Relaxed crystal structures

In2Sn (I4/mmm), relaxed in r2SCAN:
{"group": "I4/mmm", "cell": {"a": 3.503, "c": 13.053}, "sites": [["Sn", "2a", 0, 0, 0], ["In", "4e", 0, 0, 0.3341]]}

SrTl2Sn3 (Cmmm), relaxed in r2SCAN:
{"group": "Cmmm", "cell": {"a": 5.293, "b": 12.357, "c": 5.435}, "sites": [["Sr", "2a", 0, 0, 0], ["Sn", "2c", 0.5, 0, 0.5], ["Sn", "4i", 0, 0.3125, 0], ["Tl", "4j", 0, 0.1698, 0.5]]}

BaPbSn (P3m1), relaxed in r2SCAN:
{"group": "P3m1", "cell": {"a": 4.82, "c": 5.528}, "sites": [["Ba", "1a", 0, 0, 0], ["Sn", "1b", "1/3", "2/3", 0.3829], ["Pb", "1c", "2/3", "1/3", 0.6025]]}

Tl2Sn (Cmcm), relaxed in r2SCAN:
{"group": "Cmcm", "cell": {"a": 10.248, "b": 6.252, "c": 5.542}, "sites": [["Sn", "4c", 0, 0.3682, 0.25], ["Tl", "8g", 0.3358, 0.347, 0.25]]}

CaPbSn (Cmcm), relaxed in r2SCAN:
{"group": "Cmcm", "cell": {"a": 4.832, "b": 16.569, "c": 4.371}, "sites": [["Ca", "4c", 0, 0.0894, 0.25], ["Pb", "4c", 0, 0.7295, 0.25], ["Sn", "4c", 0, 0.4363, 0.25]]}

SrPbSn (C2/m), relaxed in r2SCAN:
{"group": "C2/m", "cell": {"a": 18.121, "b": 4.865, "c": 4.666, "beta": 103.23}, "sites": [["Sr", "4i", 0.1006, 0, 0.3564], ["Pb", "4i", 0.2807, 0, 0.8498], ["Sn", "4i", 0.4484, 0, 0.198]]}

LiSnSb (R3m), relaxed in r2SCAN:
{"group": "R3m", "cell": {"a": 4.416, "c": 14.28}, "sites": [["Sn", "3a", 0, 0, 0], ["Li", "3a", 0, 0, 0.2173], ["Sb", "3a", 0, 0, 0.4373]]}

MgPbSn (R3m), relaxed in r2SCAN:
{"group": "R3m", "cell": {"a": 4.784, "c": 13.174}, "sites": [["Sn", "3a", 0, 0, 0], ["Mg", "3a", 0, 0, 0.2285], ["Pb", "3a", 0, 0, 0.455]]}

CaPbSn (R3m), relaxed in r2SCAN:
{"group": "R3m", "cell": {"a": 4.566, "c": 16.306}, "sites": [["Sn", "3a", 0, 0, 0], ["Ca", "3a", 0, 0, 0.2112], ["Pb", "3a", 0, 0, 0.4203]]}

LiSnAs (R3m), relaxed in r2SCAN:
{"group": "R3m", "cell": {"a": 3.952, "c": 16.232}, "sites": [["Sn", "3a", 0, 0, 0], ["Li", "3a", 0, 0, 0.1877], ["As", "3a", 0, 0, 0.4223]]}
